Relaxed point defects in LiCuMg2Te2I2 (P-421m)

Each is one defect in a periodic cell, named by the atoms that it adds and removes. Nearby atoms may have rearranged, and its site needn't be the most stable one. Unless it was free, the lattice is the bulk crystal's, which may come from another functional.

Li in place of one Mg atom (Cu8I16Li9Mg15Te16, charge +1), loosely relaxed in r2SCAN:
64
Lattice="-12.7862 0 0 0 -12.7862 0 -6.3931 -6.3931 12.6016" pbc="T T T"
Li -6.385 -12.804 0.055
Li -6.405 -6.379 0.066
Li -9.572 -3.204 0.054
Li -3.207 -3.183 0.066
I -11.209 -11.17 1.53
I -1.583 -8.008 1.527
I -4.928 -11.083 1.6
I -7.868 -8.096 1.609
I -11.291 -4.662 1.599
I -4.842 -4.745 1.642
I -1.49 -1.717 1.606
I -7.948 -1.64 1.637
Mg -3.267 -12.849 3.084
Mg -9.528 -6.323 3.085
Mg -9.608 -12.772 3.259
Cu -12.789 -9.589 3.251
Mg -3.184 -6.408 3.26
Cu -6.399 -3.193 3.427
Cu -6.393 -9.591 3.499
Cu -12.788 -3.199 3.5
Te -14.376 -11.174 4.397
Te -11.202 -8.001 4.395
Te -4.839 -14.427 4.645
Te -7.95 -4.75 4.647
Te -11.261 -14.384 4.72
Te -7.994 -11.118 4.719
Te -4.79 -8.067 4.723
Te -14.311 -4.801 4.721
Mg -12.949 -12.716 6.186
Mg -15.906 -9.749 6.195
Mg -9.662 -9.429 6.185
Mg -12.624 -6.468 6.194
Mg -15.936 -15.941 6.273
Mg -6.348 -12.738 6.278
Mg -6.437 -6.442 6.274
Mg -9.637 -3.239 6.279
Te -11.772 -10.605 7.726
Te -13.789 -8.584 7.738
Te -4.757 -4.835 7.846
Te -14.446 -14.281 7.94
Te -8.036 -14.338 7.85
Te -4.687 -11.25 7.946
Te -8.096 -7.932 7.939
Te -11.126 -4.898 7.947
Mg -12.785 -15.981 9.248
Mg -6.393 -9.591 9.245
Mg -6.397 -15.984 9.309
Cu -15.979 -12.789 9.282
Cu -9.588 -6.397 9.281
Cu -16.435 -5.935 9.748
Cu -9.137 -13.237 9.757
Li -12.772 -9.605 10.126
I -14.416 -17.654 10.976
I -8.022 -17.61 10.988
I -17.552 -14.359 10.982
I -11.161 -14.308 10.981
I -8.064 -11.216 10.981
I -17.504 -7.959 10.97
I -14.555 -11.363 11.151
I -11.014 -7.821 11.151
Li -15.963 -15.961 12.595
Li -9.613 -16.004 12.593
Li -19.156 -12.767 12.592
Li -6.412 -6.416 12.589

Li in place of one Mg atom (Cu16I32Li17Mg31Te32, charge -1), relaxed in r2SCAN:
128
Lattice="0 12.7862 -12.6016 12.7862 0 -12.6016 -12.7862 0 -12.6016" pbc="T T T"
Cu 0.006 9.595 -34.371
Te 1.541 11.152 -33.128
Mg -3.184 9.598 -31.497
Te 1.648 7.945 -29.868
Te -1.649 11.246 -29.866
Te 4.763 11.225 -29.873
Mg 0.003 9.61 -28.457
I 1.656 4.846 -26.804
I -1.644 7.934 -26.807
I 4.745 7.931 -26.804
I -4.75 11.226 -26.803
I 1.657 11.222 -26.806
I 8.053 11.242 -26.805
Li -3.193 3.197 -25.192
Li -6.391 6.392 -25.2
Li 0.003 6.393 -25.192
Li -3.193 9.591 -25.203
Li 3.195 9.587 -25.205
Li -12.779 12.783 -25.193
I 1.548 1.652 -23.591
I -1.54 4.739 -23.59
I 4.85 4.745 -23.594
I -4.841 8.041 -23.592
I 1.552 8.041 -23.59
I 7.94 8.046 -23.6
I -7.939 11.139 -23.595
I -1.534 11.114 -23.586
I 4.853 11.132 -23.6
I 11.242 11.136 -23.593
Mg -9.588 6.393 -21.978
Mg 9.605 6.382 -21.972
Mg -3.182 0.009 -21.931
Mg 3.198 0.002 -21.934
Mg -3.19 6.391 -21.934
Mg 3.191 6.381 -21.932
Cu -6.382 3.196 -21.768
Cu 6.391 3.195 -21.769
Cu -6.39 9.59 -21.777
Cu 0.004 9.582 -21.769
Cu 6.398 9.588 -21.778
Cu 0.005 3.196 -21.749
Te -1.543 1.645 -20.516
Te 4.834 1.659 -20.526
Te -4.825 4.733 -20.526
Te 1.555 4.743 -20.517
Te 7.949 4.751 -20.546
Te -7.946 8.035 -20.549
Te -1.532 8.026 -20.526
Te 4.848 8.04 -20.543
Te 11.236 8.036 -20.545
Te -4.834 11.146 -20.549
Te 1.559 11.141 -20.546
Te 7.946 11.137 -20.543
Mg -6.379 0.006 -18.896
Mg -6.384 6.389 -18.914
Mg 6.389 6.385 -18.895
Mg -9.589 9.596 -18.911
Mg -3.189 9.584 -18.914
Mg 3.194 9.581 -18.896
Mg 0 12.783 -18.913
Mg 0.051 0.056 -18.836
Mg -3.134 3.241 -18.838
Mg 3.145 3.15 -18.835
Mg -0.039 6.335 -18.838
Te -4.729 1.539 -17.266
Te 8.041 1.553 -17.266
Te -8.033 4.837 -17.268
Te 11.145 4.841 -17.269
Te 4.741 4.85 -17.264
Te -4.748 7.949 -17.276
Te 1.662 7.93 -17.265
Te 8.044 7.942 -17.269
Te -1.638 11.232 -17.268
Te 4.753 11.235 -17.269
Te 1.585 1.616 -17.18
Te -1.573 4.774 -17.185
Cu 3.181 0.02 -16.14
Cu -3.167 6.37 -16.128
Cu -3.142 0.047 -15.977
Cu 3.158 6.348 -15.976
Cu -9.583 6.393 -16.04
Cu 9.594 6.394 -16.033
Cu -3.191 12.784 -16.04
Cu 3.203 12.785 -16.036
Mg -6.365 3.194 -15.86
Mg 6.375 3.197 -15.854
Mg -6.385 9.585 -15.852
Mg 0.006 9.565 -15.859
Mg 6.398 9.589 -15.843
Li 0.006 3.195 -15.661
I -8.043 1.548 -14.21
I -1.708 1.482 -14.153
I 4.762 1.543 -14.204
I 11.14 1.544 -14.202
I -4.75 4.85 -14.212
I 8.051 4.844 -14.204
I 1.721 4.911 -14.155
I -1.651 7.952 -14.211
I 4.761 7.953 -14.196
I 1.652 11.243 -14.209
Li -6.387 -0.001 -12.604
Li -0.029 0.001 -12.636
Li 6.397 0.005 -12.603
Li -9.583 3.193 -12.592
Li -3.19 3.164 -12.637
Li 3.197 3.231 -12.634
Li -6.382 6.383 -12.606
Li 0.035 6.388 -12.639
Li -3.184 9.584 -12.605
Li 3.199 9.588 -12.601
I 1.55 1.649 -11.015
I 7.945 1.647 -10.989
I -4.864 1.659 -10.988
I -1.544 4.742 -11.015
I 4.871 4.733 -10.981
I 1.539 8.062 -10.987
Mg -3.193 0.001 -9.378
Mg 3.19 0.01 -9.371
Cu 0.004 3.196 -9.212
Te -1.545 1.648 -7.956
Te 1.551 4.744 -7.955
Te 4.845 1.64 -7.944
Mg -6.394 0.003 -6.31
Mg -3.195 3.192 -6.31
Mg 3.202 3.199 -6.311
Mg 0.008 6.395 -6.309
Te 1.649 1.55 -4.669
Mg 0.004 3.195 -3.251
